Relaxed point defects in In5Te3P3 (Cm)

Each is one defect in a periodic cell, named by the atoms that it adds and removes. Nearby atoms may have rearranged, and its site needn't be the most stable one. Unless it was free, the lattice is the bulk crystal's, which may come from another functional.

One interstitial Te atom (In25P15Te16, charge -2), loosely relaxed in r2SCAN+rVV10:
56
Lattice="-9.7569 0 6.8826 -8.6147 6.4102 -6.9919 -8.6147 -6.4102 -6.9919" pbc="T T T"
Te -16.938 0.246 -12.038
In -22.01 -0.001 -10.397
In -14.579 0.159 -10.387
Te -17.66 -1.072 -9.447
Te -11.294 -1.935 -7.888
P -21.76 -0.004 -7.897
P -14.327 0.197 -7.856
Te -18.687 1.969 -7.945
Te -11.286 1.963 -7.817
In -15.945 1.982 -7.197
In -12.236 -4.485 -7.069
In -15.668 -1.803 -7.093
In -12.311 4.518 -7.113
Te -18.497 -2.104 -6.821
Te -12.259 0.021 -4.691
Te -19.708 0.142 -4.661
P -8.613 -2.101 -4.621
P -23.34 -1.987 -4.573
P -8.632 1.976 -4.646
P -16.139 2.088 -4.63
P -23.233 2.198 -4.617
P -12.508 4.308 -4.584
P -12.278 -4.335 -4.489
P -15.847 -2.032 -4.504
In -17.335 -4.031 -3.942
In -9.827 -4.155 -3.778
In -20.914 -2.324 -3.806
In -6.218 -2.209 -3.776
In -17.243 4.222 -3.797
In -13.783 2.274 -3.747
In -6.324 2.408 -3.715
In -20.889 2.457 -3.676
In -13.495 -2.266 -3.61
In -17.112 -0.016 -3.513
In -9.612 -0.09 -3.448
In -10.51 3.233 -3.426
Te -17.302 -4.469 -1.122
Te -6.407 -1.859 -0.996
P -16.862 -0.038 -1.024
In -10.999 1.975 -0.958
Te -17.347 4.47 -1.005
Te -13.683 -1.875 -0.858
P -9.488 -0.032 -0.925
Te -13.863 1.895 -0.946
Te -6.34 1.992 -0.924
P -2.191 -0.007 -0.763
In -18.298 -1.944 -0.297
In -18.271 1.883 -0.295
In -14.58 -4.477 -0.196
In -14.615 4.515 -0.162
In -10.935 -1.881 -0.117
Te -14.64 0.107 2.246
Te -7.276 0.062 2.181
P -11.12 2.06 2.229
P -11.042 -1.924 2.464
In -12.107 0.161 3.62

One interstitial Te atom (In25P15Te16, charge -1, atomic moments summing to 0.5 μB), loosely relaxed in r2SCAN+rVV10:
56
Lattice="-9.7569 0 6.8826 -8.6147 6.4102 -6.9919 -8.6147 -6.4102 -6.9919" pbc="T T T"
Te -16.907 0.301 -12.119
In -21.994 -0.001 -10.379
In -14.566 0.163 -10.416
Te -17.619 -1.015 -9.59
Te -18.668 1.963 -7.966
Te -11.284 -1.949 -7.908
P -21.756 -0.003 -7.883
P -14.342 0.179 -7.879
Te -11.302 1.951 -7.826
In -15.929 1.984 -7.199
In -12.244 -4.493 -7.085
In -15.706 -1.802 -7.111
In -12.268 4.509 -7.088
Te -18.58 -1.994 -6.97
Te -12.262 0.001 -4.735
Te -19.695 0.14 -4.656
P -8.621 -2.082 -4.599
P -23.356 -2 -4.595
P -8.649 1.963 -4.618
P -16.136 2.073 -4.628
P -23.237 2.213 -4.632
P -12.282 -4.347 -4.506
P -15.871 -2.023 -4.527
P -12.51 4.284 -4.548
In -17.289 -4.049 -3.939
In -9.83 -4.151 -3.803
In -20.936 -2.289 -3.826
In -6.222 -2.199 -3.766
In -13.773 2.232 -3.776
In -17.236 4.208 -3.794
In -6.332 2.404 -3.694
In -20.9 2.457 -3.684
In -13.51 -2.281 -3.641
In -17.111 -0.014 -3.48
In -9.67 -0.082 -3.444
In -10.476 3.269 -3.395
Te -17.3 -4.452 -1.138
Te -6.368 -1.863 -0.981
P -16.86 -0.006 -0.988
Te -13.794 1.908 -0.975
Te -17.354 4.485 -1.011
Te -13.674 -1.868 -0.889
P -9.48 -0.042 -0.932
Te -6.359 1.989 -0.913
P -2.184 -0.002 -0.785
In -10.999 1.869 -0.415
In -18.292 -1.928 -0.277
In -18.301 1.906 -0.286
In -14.575 -4.467 -0.211
In -14.625 4.516 -0.181
In -10.937 -1.908 -0.134
Te -7.26 0.046 2.188
Te -14.659 0.117 2.216
P -11.11 2.049 2.309
P -11.032 -1.941 2.446
In -12.152 0.095 3.601

One interstitial In atom (In26P15Te15, charge +3), relaxed in r2SCAN+rVV10:
56
Lattice="-9.7569 0 6.8826 -8.6147 6.4102 -6.9919 -8.6147 -6.4102 -6.9919" pbc="T T T"
Te -17.129 -0.001 -11.735
In -22.029 0.004 -10.574
In -14.659 0.004 -10.329
Te -18.402 -2.212 -8.002
P -22.215 -0.001 -8.031
Te -18.37 2.234 -8.012
Te -11.285 -1.908 -7.827
P -14.33 -0.015 -7.847
Te -11.288 1.896 -7.816
In -19.869 0.027 -7.222
In -12.207 -4.499 -7.122
In -12.187 4.5 -7.107
In -15.667 -1.938 -7.036
In -15.633 1.931 -7.04
Te -12.225 0.006 -4.745
P -12.311 -4.32 -4.538
P -23.359 -2.089 -4.535
P -15.948 -2.101 -4.504
P -8.626 -2.025 -4.508
P -8.623 2.031 -4.506
P -23.355 2.091 -4.536
P -15.941 2.101 -4.513
P -12.304 4.324 -4.524
Te -19.613 0.007 -4.441
In -9.881 -4.119 -3.887
In -9.874 4.123 -3.872
In -17.223 -4.149 -3.705
In -20.995 -2.408 -3.685
In -13.528 -2.26 -3.707
In -6.231 -2.232 -3.664
In -6.233 2.237 -3.653
In -13.532 2.269 -3.69
In -21.003 2.418 -3.67
In -17.221 4.148 -3.717
In -16.86 0.003 -3.38
In -9.747 0.004 -3.352
Te -17.408 -4.518 -0.936
Te -13.706 -1.88 -0.933
Te -6.314 -1.882 -0.88
P -16.833 -0.001 -0.887
Te -13.715 1.857 -0.921
Te -6.339 1.867 -0.871
Te -17.4 4.501 -0.944
P -9.49 0.005 -0.845
P -2.113 0.006 -0.777
In -18.295 -1.91 -0.207
In -18.295 1.908 -0.206
In -14.739 -4.341 -0.09
In -11.038 1.795 -0.053
In -14.729 4.336 -0.086
In -11.034 -1.786 -0.045
Te -14.611 0.003 2.193
Te -7.332 0.002 2.177
P -11.028 -2.047 2.491
P -11.023 2.051 2.486
In -12.139 0.007 3.616

One interstitial In atom (In26P15Te15, charge +1), loosely relaxed in r2SCAN+rVV10:
56
Lattice="-9.7569 0 6.8826 -8.6147 6.4102 -6.9919 -8.6147 -6.4102 -6.9919" pbc="T T T"
Te -17.178 -0.058 -11.689
In -22.082 -0.04 -10.47
In -14.723 -0.01 -10.252
Te -18.265 2.246 -8.053
P -22.276 -0.056 -7.982
Te -11.379 -1.931 -7.751
Te -18.709 -1.781 -7.802
P -14.415 -0.115 -7.765
Te -11.35 1.888 -7.789
In -12.309 -4.511 -7.043
In -15.968 -1.923 -7.023
In -15.624 1.908 -6.986
In -12.168 4.49 -7.018
In -20.562 1.376 -6.601
Te -12.265 -0.007 -4.669
P -12.342 -4.372 -4.464
P -23.383 -2.095 -4.476
P -8.674 -2.021 -4.477
P -23.425 2.058 -4.487
P -15.981 -2.101 -4.447
P -15.968 2.068 -4.447
P -8.679 2.085 -4.416
P -12.308 4.312 -4.438
Te -19.487 -0.141 -4.286
In -9.893 -4.142 -3.86
In -17.3 -4.126 -3.67
In -13.564 -2.303 -3.674
In -20.982 2.295 -3.702
In -17.253 4.13 -3.679
In -21.004 -2.407 -3.622
In -6.297 -2.282 -3.574
In -6.269 2.237 -3.599
In -13.569 2.274 -3.613
In -9.912 4.149 -3.58
In -9.763 0.018 -3.306
In -16.856 -0.021 -3.229
Te -17.611 -4.487 -0.905
Te -13.733 -1.976 -0.901
Te -17.448 4.456 -0.903
Te -6.286 -1.892 -0.786
P -9.533 0.107 -0.809
Te -13.705 1.845 -0.848
Te -6.432 1.895 -0.817
P -16.819 0.028 -0.734
P -2.171 0.035 -0.735
In -18.374 -1.844 -0.165
In -14.955 -4.449 -0.09
In -18.377 1.901 -0.116
In -10.974 2.026 -0.092
In -10.989 -1.773 -0.039
In -14.759 4.325 -0.039
Te -7.385 0.011 2.243
Te -14.66 -0.032 2.288
P -11.055 -2.069 2.529
P -11.076 2.041 2.483
In -12.147 -0.008 3.644

P in place of one In atom (In24P16Te15, charge +2), relaxed in r2SCAN+rVV10:
55
Lattice="-9.7569 0 6.8826 -8.6147 6.4102 -6.9919 -8.6147 -6.4102 -6.9919" pbc="T T T"
Te -17.003 -0.007 -11.706
P -14.702 0 -10.402
In -22.051 0.009 -10.304
P -14.487 -0.002 -8.242
Te -18.611 -1.892 -7.87
Te -18.606 1.885 -7.869
P -21.799 -0.001 -7.791
Te -11.326 -1.895 -7.724
Te -11.315 1.883 -7.722
In -15.856 -1.959 -7.169
In -15.859 1.958 -7.174
In -12.212 -4.497 -7.011
In -12.202 4.49 -7.003
Te -19.584 0.007 -4.765
P -15.938 -2.028 -4.572
Te -12.273 0.008 -4.608
P -15.936 2.044 -4.575
P -8.643 -2.053 -4.456
P -8.639 2.054 -4.454
P -12.301 -4.356 -4.428
P -23.475 -1.834 -4.404
P -23.466 1.829 -4.415
P -12.307 4.368 -4.424
In -17.274 -4.072 -3.782
In -17.28 4.081 -3.774
In -9.881 -4.118 -3.652
In -9.885 4.114 -3.652
In -13.57 -2.293 -3.613
In -6.268 -2.298 -3.581
In -20.948 -2.168 -3.618
In -20.949 2.176 -3.612
In -13.575 2.307 -3.599
In -6.276 2.299 -3.558
In -17.048 0.009 -3.409
In -9.728 0.002 -3.282
Te -17.403 -4.469 -0.985
Te -17.409 4.462 -0.977
P -16.851 -0.009 -0.899
Te -13.75 -1.969 -0.803
Te -6.326 -1.882 -0.823
P -9.557 0.001 -0.769
Te -6.345 1.859 -0.803
Te -13.76 1.958 -0.797
P -2.136 -0.001 -0.698
In -18.305 -1.902 -0.158
In -18.292 1.895 -0.16
In -14.714 -4.562 -0.123
In -10.993 -1.938 -0.075
In -11 1.94 -0.083
In -14.714 4.563 -0.114
Te -14.629 0.01 2.289
Te -7.332 -0.001 2.285
P -11.134 -2.129 2.509
P -11.127 2.139 2.507
In -12.09 0.008 3.657

Te in place of one In atom (In24P15Te16, charge +3), loosely relaxed in r2SCAN+rVV10:
55
Lattice="-9.7569 0 6.8826 -8.6147 6.4102 -6.9919 -8.6147 -6.4102 -6.9919" pbc="T T T"
Te -17.227 -0.018 -11.691
In -14.677 -0.077 -10.52
In -21.997 0.073 -10.349
P -14.524 -0.47 -7.989
P -21.722 0.039 -7.855
Te -18.425 1.851 -7.896
Te -18.703 -1.944 -7.794
Te -12.086 -1.509 -7.847
Te -11.292 2.056 -7.785
In -12.407 -4.357 -7.087
In -16.043 -2.262 -6.969
Te -8.699 -1.831 -6.973
In -15.637 1.769 -7.002
In -8.587 2.04 -6.964
In -12.192 4.653 -7.002
P -23.39 -2.131 -4.687
Te -19.565 -0.002 -4.655
Te -12.247 0.047 -4.646
P -12.305 -4.274 -4.497
P -23.297 2.044 -4.519
P -15.975 -2.129 -4.403
P -8.568 -1.998 -4.426
P -15.94 1.999 -4.445
P -8.648 2.13 -4.41
P -12.329 4.394 -4.441
In -17.226 4.119 -3.802
In -9.897 -4.132 -3.693
In -21.066 -2.204 -3.708
In -20.886 2.298 -3.695
In -17.282 -4.174 -3.636
In -13.54 -2.25 -3.625
In -6.111 -2.282 -3.617
In -13.546 2.328 -3.622
In -6.232 2.258 -3.632
In -9.942 4.163 -3.593
In -17.063 -0.054 -3.323
In -9.762 0.103 -3.292
Te -17.312 4.584 -1.01
Te -13.659 -1.936 -0.854
Te -6.475 1.671 -0.888
Te -13.752 1.87 -0.873
Te -17.377 -4.593 -0.813
Te -6.317 -2.04 -0.815
P -9.529 -0.017 -0.79
P -2.204 0.206 -0.758
P -16.837 -0.028 -0.714
In -14.55 4.504 -0.24
In -14.568 -4.5 -0.104
In -10.9 -1.996 -0.089
In -11.012 1.876 -0.018
Te -14.623 -0.002 2.238
Te -7.292 0.027 2.27
P -11.042 -2.051 2.483
P -11.092 2.14 2.576
In -12.125 0.024 3.622

Te in place of one In atom (In24P15Te16, charge +1), relaxed in r2SCAN+rVV10:
55
Lattice="-9.7569 0 6.8826 -8.6147 6.4102 -6.9919 -8.6147 -6.4102 -6.9919" pbc="T T T"
Te -17.184 0.015 -11.661
In -22.007 0.014 -10.337
In -14.677 -0.003 -10.289
Te -11.672 -1.832 -7.88
Te -18.672 1.929 -7.887
Te -18.659 -1.927 -7.834
P -21.742 -0.032 -7.841
P -14.503 -0.013 -7.778
Te -11.319 1.919 -7.808
In -12.277 -4.477 -7.084
In -15.926 -1.944 -7.05
Te -8.62 -1.909 -6.977
In -15.946 1.897 -7.045
In -8.62 1.994 -6.969
In -12.252 4.511 -7.034
Te -19.556 -0.006 -4.682
Te -12.253 0.009 -4.692
P -23.361 -2.055 -4.567
P -12.319 -4.331 -4.493
P -15.985 -2.094 -4.457
P -23.316 2.047 -4.535
P -12.329 4.348 -4.462
P -8.588 -1.988 -4.372
P -16.002 2.039 -4.444
P -8.645 2.124 -4.409
In -17.23 -4.178 -3.7
In -9.914 -4.121 -3.682
In -20.961 -2.283 -3.723
In -13.563 -2.281 -3.662
In -20.911 2.277 -3.707
In -13.582 2.29 -3.66
In -17.255 4.13 -3.729
In -6.124 -2.275 -3.611
In -6.224 2.301 -3.608
In -9.925 4.177 -3.625
In -17.063 -0.044 -3.318
In -9.78 0.103 -3.298
Te -17.242 -4.754 -0.956
Te -13.719 -1.92 -0.883
Te -13.739 1.893 -0.883
Te -17.371 4.499 -0.941
Te -6.383 -1.941 -0.832
P -9.535 0.007 -0.805
P -2.193 0.014 -0.757
Te -6.419 1.879 -0.841
P -16.866 0.001 -0.725
In -14.549 -4.522 -0.126
In -10.98 -1.91 -0.093
In -10.982 1.919 -0.071
In -14.621 4.498 -0.146
Te -14.634 0.025 2.248
Te -7.276 -0.028 2.242
P -11.058 -2.063 2.483
P -11.044 2.072 2.51
In -12.125 0.004 3.621

In in place of one P atom (In26P14Te15, charge -2), relaxed in r2SCAN+rVV10:
55
Lattice="-9.7569 0 6.8826 -8.6147 6.4102 -6.9919 -8.6147 -6.4102 -6.9919" pbc="T T T"
Te -17.265 0.004 -11.677
In -22.042 0.001 -10.348
In -14.788 -0.005 -10.027
Te -18.715 -1.971 -7.88
Te -18.735 1.967 -7.868
Te -11.157 -2.023 -7.85
P -21.807 -0.028 -7.847
Te -11.163 2.042 -7.847
In -13.571 0.023 -7.444
In -15.847 -1.671 -7.247
In -15.868 1.667 -7.243
In -12.332 -4.508 -7.064
In -12.331 4.537 -7.063
Te -19.593 0.006 -4.721
P -23.388 -2.03 -4.555
Te -12.184 -0.013 -4.565
P -12.371 -4.322 -4.486
P -16.069 -2.069 -4.549
P -23.39 2.009 -4.545
P -16.078 2.091 -4.545
P -12.373 4.324 -4.49
P -8.634 -2.086 -4.405
P -8.635 2.085 -4.405
In -20.986 -2.266 -3.785
In -20.988 2.279 -3.781
In -17.292 -4.091 -3.664
In -13.685 -2.286 -3.702
In -13.685 2.282 -3.718
In -9.96 4.144 -3.653
In -9.961 -4.137 -3.64
In -6.198 -2.311 -3.599
In -6.202 2.301 -3.593
In -17.289 4.115 -3.648
In -17.054 0.008 -3.375
In -9.644 0 -3.249
Te -17.351 -4.525 -0.879
Te -13.752 -1.931 -0.913
P -16.854 0.009 -0.86
Te -13.749 1.883 -0.933
Te -17.373 4.518 -0.861
Te -6.42 -1.911 -0.844
P -2.226 0.013 -0.778
Te -6.418 1.886 -0.838
P -9.524 0.001 -0.743
In -14.608 -4.512 -0.111
In -18.211 -1.941 -0.089
In -11.007 -1.904 -0.095
In -18.23 1.936 -0.086
In -11.006 1.913 -0.117
In -14.623 4.466 -0.119
Te -14.681 -0.004 2.213
Te -7.354 0.003 2.322
P -11.091 -2.053 2.49
P -11.087 2.072 2.473
In -12.195 0.017 3.6

In in place of one P atom (In26P14Te15, charge -1, atomic moments summing to 0.5 μB), relaxed in r2SCAN+rVV10:
55
Lattice="-9.7569 0 6.8826 -8.6147 6.4102 -6.9919 -8.6147 -6.4102 -6.9919" pbc="T T T"
Te -17.201 0.009 -11.623
In -22.022 0.003 -10.368
In -14.583 0.001 -10.321
P -21.798 -0.013 -7.87
Te -11.288 -1.965 -7.845
Te -18.623 -1.937 -7.841
Te -18.634 1.945 -7.831
Te -11.291 1.945 -7.837
In -14.013 0.013 -7.62
In -12.288 -4.518 -7.063
In -12.275 4.519 -7.063
In -15.829 -1.974 -7.028
In -15.839 1.983 -7.022
Te -19.602 0.008 -4.731
Te -12.262 -0.007 -4.706
P -23.345 -2.108 -4.63
P -23.343 2.106 -4.628
P -12.334 -4.326 -4.482
P -12.336 4.332 -4.485
P -16.071 -2.122 -4.422
P -8.668 -2.067 -4.418
P -16.069 2.129 -4.415
P -8.661 2.078 -4.42
In -20.962 -2.276 -3.77
In -20.968 2.289 -3.759
In -13.638 -2.284 -3.696
In -13.633 2.285 -3.701
In -17.308 -4.156 -3.607
In -9.928 -4.134 -3.617
In -6.231 -2.28 -3.63
In -6.232 2.281 -3.62
In -17.307 4.166 -3.604
In -9.923 4.15 -3.631
In -17.088 0.002 -3.356
In -9.745 0.007 -3.293
Te -13.704 -1.905 -0.923
Te -6.378 -1.801 -0.863
Te -6.396 1.788 -0.854
Te -13.689 1.878 -0.93
Te -17.386 -4.539 -0.835
P -16.898 -0.011 -0.846
P -9.533 0 -0.789
P -2.182 0.007 -0.777
Te -17.39 4.507 -0.828
In -14.61 -4.481 -0.186
In -14.612 4.455 -0.187
In -18.305 -1.941 -0.108
In -10.974 -1.918 -0.079
In -18.306 1.918 -0.11
In -10.96 1.932 -0.093
Te -14.675 0.002 2.196
Te -7.343 0 2.318
P -11.084 -2.047 2.502
P -11.076 2.061 2.491
In -12.199 0.013 3.605

In in place of one Te atom (In26P15Te14, charge +1), loosely relaxed in r2SCAN+rVV10:
55
Lattice="-9.7569 0 6.8826 -8.6147 6.4102 -6.9919 -8.6147 -6.4102 -6.9919" pbc="T T T"
Te -17.352 0.366 -11.301
In -14.683 0.067 -10.3
Te -18.569 -2.144 -7.903
P -21.731 0.207 -7.908
Te -11.314 -1.922 -7.831
P -14.477 -0.053 -7.782
Te -11.236 1.931 -7.848
In -18.994 0.744 -7.395
In -12.119 -4.531 -7.067
In -15.82 -2.04 -7.081
In -12.337 4.437 -7.066
In -16.107 1.675 -6.995
Te -12.218 0.047 -4.717
P -23.36 -2.005 -4.557
Te -19.604 0.002 -4.575
P -12.253 -4.241 -4.473
P -16.043 -2.058 -4.512
P -23.334 2.141 -4.523
P -8.604 2.206 -4.496
P -12.33 4.39 -4.481
P -8.695 -1.997 -4.413
P -16.006 2.093 -4.443
In -9.884 4.265 -3.755
In -17.255 -4.127 -3.661
In -20.987 -2.346 -3.716
In -13.627 -2.237 -3.738
In -13.556 2.301 -3.712
In -20.923 2.402 -3.728
In -17.274 4.184 -3.708
In -6.298 -2.24 -3.615
In -6.203 2.306 -3.637
In -13.359 -6.298 -3.449
In -9.672 0.149 -3.366
In -17.002 0.018 -3.314
In -10.125 -3.705 -3.066
Te -17.364 -4.465 -0.866
Te -13.671 -1.807 -0.945
P -9.487 -0.005 -0.859
Te -6.264 1.815 -0.86
Te -13.724 1.977 -0.91
Te -17.27 4.603 -0.893
Te -6.515 -2.134 -0.814
P -2.2 -0.132 -0.845
P -16.863 -0.002 -0.819
In -10.837 -2.132 -0.555
In -18.234 2.004 -0.181
In -14.628 -4.316 -0.103
In -18.348 -1.886 -0.099
In -14.489 4.578 -0.125
In -11.04 1.743 -0.045
P -10.982 -2.118 2.211
Te -14.673 -0.003 2.216
Te -7.286 0.043 2.273
P -11.055 2.043 2.505
In -12.128 -0.095 3.504

In in place of one Te atom (In26P15Te14, charge +3), loosely relaxed in r2SCAN+rVV10:
55
Lattice="-9.7569 0 6.8826 -8.6147 6.4102 -6.9919 -8.6147 -6.4102 -6.9919" pbc="T T T"
In -22.011 0.031 -10.28
In -14.331 0.032 -10.133
Te -18.588 1.821 -8.002
Te -18.648 -1.903 -7.852
Te -11.281 -1.932 -7.787
P -21.742 -0.015 -7.789
Te -11.29 1.879 -7.792
P -14.505 0.036 -7.679
In -12.361 -4.419 -7.003
In -15.91 -1.929 -7.01
In -15.941 1.984 -7.006
In -12.295 4.384 -7
In -9.049 -6.121 -6.106
Te -19.576 -0.004 -4.747
Te -12.261 0.005 -4.684
P -23.356 -2.071 -4.469
P -23.325 2.104 -4.495
P -12.31 -4.342 -4.441
P -8.629 -2.11 -4.43
P -15.982 -2.049 -4.435
P -8.604 1.979 -4.422
P -16.037 2.115 -4.414
P -12.362 4.343 -4.432
In -9.835 -4.251 -3.818
In -17.258 -4.128 -3.768
In -20.905 -2.256 -3.682
In -20.884 2.265 -3.684
In -13.56 -2.266 -3.624
In -6.226 -2.245 -3.581
In -13.625 2.251 -3.619
In -17.275 4.202 -3.637
In -6.219 2.267 -3.539
In -10.113 3.722 -3.504
In -9.772 -0.087 -3.289
In -17.096 0.016 -3.331
Te -17.242 -4.332 -0.915
Te -13.669 -1.905 -0.842
Te -6.378 -1.885 -0.806
P -16.836 0.045 -0.834
P -9.509 -0.028 -0.799
P -2.408 -0.001 -0.815
Te -13.728 1.912 -0.835
Te -6.44 1.893 -0.782
Te -17.364 4.515 -0.744
In -10.914 -1.997 -0.156
In -14.498 -4.487 -0.061
In -18.316 -1.815 -0.085
In -18.333 1.902 -0.106
In -10.981 1.878 -0.096
In -14.564 4.508 -0.044
Te -14.647 0.018 2.278
Te -7.283 0.002 2.33
P -11.025 -2.103 2.463
P -11.058 2.091 2.481
In -12.082 -0.014 3.509

In in place of one Te atom (In26P15Te14, charge -1), loosely relaxed in r2SCAN+rVV10:
55
Lattice="-9.7569 0 6.8826 -8.6147 6.4102 -6.9919 -8.6147 -6.4102 -6.9919" pbc="T T T"
In -17.259 -0.007 -11.959
In -14.842 0.005 -10.521
In -22.004 0 -10.331
Te -18.631 -1.951 -7.985
P -14.526 0.01 -7.952
Te -18.623 1.928 -8.019
Te -11.284 -1.936 -7.795
P -21.811 0 -7.825
Te -11.29 1.91 -7.779
In -15.93 -1.886 -7.099
In -15.929 1.904 -7.114
In -12.282 -4.482 -6.987
In -12.278 4.469 -6.971
Te -19.64 -0.004 -4.785
Te -12.277 0.002 -4.675
P -23.285 -2.095 -4.49
P -16.06 -2.038 -4.499
P -23.293 2.101 -4.498
P -16.057 2.068 -4.5
P -12.419 -4.275 -4.43
P -8.66 -2.014 -4.422
P -8.661 2.011 -4.414
P -12.407 4.277 -4.418
In -9.901 -4.188 -3.915
In -9.886 4.19 -3.875
In -17.244 -4.138 -3.659
In -20.892 -2.304 -3.691
In -20.91 2.277 -3.676
In -6.245 -2.278 -3.636
In -13.665 -2.23 -3.646
In -13.661 2.24 -3.644
In -6.249 2.287 -3.631
In -17.254 4.156 -3.646
In -17.166 0.016 -3.393
In -9.748 -0.002 -3.286
Te -13.705 -1.905 -0.853
P -16.876 0.007 -0.902
Te -13.711 1.89 -0.854
Te -17.352 -4.474 -0.823
Te -6.368 -1.918 -0.843
P -9.539 -0.009 -0.788
Te -6.376 1.923 -0.839
Te -17.357 4.486 -0.79
P -2.185 -0.01 -0.646
In -14.586 -4.478 -0.063
In -10.946 -1.96 -0.104
In -18.31 -1.874 -0.09
In -18.314 1.882 -0.082
In -10.953 1.937 -0.105
In -14.579 4.475 -0.052
Te -14.613 0.005 2.315
Te -7.306 -0.002 2.313
P -11.038 -2.075 2.516
P -11.023 2.044 2.508
In -12.093 -0.008 3.687

In in place of one Te atom (In26P15Te14, charge -3), relaxed in r2SCAN+rVV10:
55
Lattice="-9.7569 0 6.8826 -8.6147 6.4102 -6.9919 -8.6147 -6.4102 -6.9919" pbc="T T T"
Te -17.137 0.004 -11.723
In -14.68 -0.007 -10.27
In -21.965 0.095 -10.331
Te -11.265 -1.922 -7.794
Te -18.635 -1.841 -7.848
P -14.431 0.046 -7.777
P -21.736 0.092 -7.801
Te -11.351 1.954 -7.791
In -19.03 1.384 -7.683
In -16.268 1.781 -7.232
In -15.86 -1.882 -7.101
In -12.299 -4.461 -7.017
In -12.299 4.547 -7.008
Te -19.608 0.035 -4.677
Te -12.251 0.03 -4.646
P -15.944 2.081 -4.56
P -12.277 -4.277 -4.473
P -23.336 -2.065 -4.53
P -8.668 -2.14 -4.453
P -15.998 -2.044 -4.506
P -23.347 2.088 -4.513
P -8.676 2.056 -4.433
P -12.306 4.377 -4.418
In -17.251 -4.111 -3.703
In -20.923 -2.281 -3.7
In -20.941 2.366 -3.688
In -17.298 4.068 -3.748
In -9.863 4.189 -3.66
In -13.588 -2.274 -3.647
In -6.274 -2.265 -3.588
In -13.594 2.317 -3.618
In -6.253 2.287 -3.643
In -17.024 0.07 -3.387
In -9.877 -4.179 -3.295
In -9.697 -0.071 -3.301
Te -17.457 4.468 -0.976
Te -17.352 -4.479 -0.922
Te -13.757 -1.833 -0.885
P -16.888 0.047 -0.875
Te -6.421 1.898 -0.858
Te -6.387 -2.016 -0.803
P -9.613 -0.173 -0.81
Te -13.645 2.027 -0.832
P -2.205 0.042 -0.71
In -10.893 -2.298 -0.237
In -14.606 -4.403 -0.112
In -18.278 -1.897 -0.116
In -18.368 1.926 -0.145
In -10.838 1.89 -0.145
In -14.68 4.604 -0.131
Te -14.636 0.002 2.289
Te -7.29 -0.008 2.337
P -11.088 -2.016 2.434
P -11.042 2.075 2.47
In -12.094 0.008 3.66

In in place of one Te atom (In26P15Te14, charge +2, atomic moments summing to 0.5 μB), relaxed in r2SCAN+rVV10:
55
Lattice="-9.7569 0 6.8826 -8.6147 6.4102 -6.9919 -8.6147 -6.4102 -6.9919" pbc="T T T"
In -17.771 0.017 -12.78
In -22.006 0.011 -10.303
In -14.354 0.005 -10.148
Te -18.617 -1.896 -7.988
Te -18.608 1.852 -8.008
Te -11.278 -1.929 -7.79
P -21.765 -0.006 -7.801
Te -11.278 1.894 -7.786
P -14.527 0.01 -7.69
In -12.339 -4.421 -6.987
In -15.958 -1.945 -7.015
In -15.958 1.963 -7.016
In -12.335 4.391 -6.973
Te -19.586 -0.015 -4.763
Te -12.265 0.002 -4.688
P -23.354 -2.094 -4.482
P -23.34 2.092 -4.496
P -12.318 -4.325 -4.427
P -16.004 -2.071 -4.432
P -8.631 -2.022 -4.425
P -8.629 2.023 -4.422
P -16.005 2.097 -4.424
P -12.335 4.336 -4.419
In -9.823 -4.169 -3.834
In -9.824 4.18 -3.825
In -17.264 -4.144 -3.683
In -20.904 -2.274 -3.683
In -20.894 2.25 -3.679
In -17.262 4.171 -3.657
In -13.58 -2.256 -3.623
In -6.234 -2.247 -3.588
In -6.244 2.246 -3.568
In -13.582 2.264 -3.611
In -17.099 0.013 -3.351
In -9.778 0.002 -3.286
P -16.836 0.007 -0.858
Te -17.34 -4.454 -0.823
Te -13.701 -1.921 -0.835
Te -6.403 -1.901 -0.809
P -9.528 -0.017 -0.797
Te -13.711 1.902 -0.827
Te -6.417 1.896 -0.794
Te -17.354 4.475 -0.78
P -2.375 -0.019 -0.736
In -14.568 -4.505 -0.077
In -10.939 -1.979 -0.146
In -18.302 -1.858 -0.091
In -18.304 1.87 -0.086
In -10.948 1.94 -0.135
In -14.567 4.497 -0.062
Te -14.601 0.004 2.315
Te -7.295 0.007 2.334
P -11.031 -2.109 2.477
P -11.043 2.086 2.475
In -12.042 -0.012 3.573

In in place of one Te atom (In26P15Te14, charge -2, atomic moments summing to 0.5 μB), relaxed in r2SCAN+rVV10:
55
Lattice="-9.7569 0 6.8826 -8.6147 6.4102 -6.9919 -8.6147 -6.4102 -6.9919" pbc="T T T"
In -17.175 0.016 -12.087
In -14.912 0.013 -10.442
In -22.025 0.003 -10.346
Te -18.623 -1.947 -7.962
P -14.468 -0.011 -7.897
Te -18.64 1.941 -7.942
Te -11.278 -1.944 -7.798
P -21.833 -0.002 -7.835
Te -11.281 1.926 -7.787
In -15.919 -1.883 -7.1
In -15.919 1.872 -7.123
In -12.271 -4.485 -6.97
In -12.271 4.485 -6.972
Te -19.644 0.002 -4.764
Te -12.263 0.003 -4.666
P -23.305 -2.067 -4.483
P -16.044 -2.045 -4.512
P -16.044 2.047 -4.527
P -23.305 2.081 -4.48
P -12.379 -4.287 -4.413
P -8.686 -2.049 -4.402
P -8.678 2.055 -4.408
P -12.375 4.295 -4.416
In -9.831 4.304 -3.868
In -9.84 -4.294 -3.842
In -20.907 -2.307 -3.703
In -6.257 -2.285 -3.654
In -13.649 -2.246 -3.662
In -20.917 2.301 -3.688
In -13.65 2.257 -3.668
In -17.248 4.122 -3.666
In -17.247 -4.116 -3.61
In -6.257 2.3 -3.645
In -17.148 0.002 -3.399
In -9.726 0.007 -3.299
Te -13.713 -1.928 -0.864
Te -6.365 -1.938 -0.853
P -16.899 -0.013 -0.897
Te -13.708 1.91 -0.875
Te -17.364 4.48 -0.852
Te -17.385 -4.543 -0.793
P -9.551 0 -0.794
Te -6.366 1.926 -0.848
P -2.198 0 -0.696
In -18.309 -1.915 -0.071
In -10.955 -1.943 -0.084
In -18.307 1.891 -0.077
In -10.952 1.951 -0.099
In -14.614 -4.493 -0.045
In -14.607 4.481 -0.048
Te -14.656 0.007 2.271
Te -7.329 0.005 2.319
P -11.044 -2.049 2.517
P -11.021 2.052 2.506
In -12.141 0.015 3.658
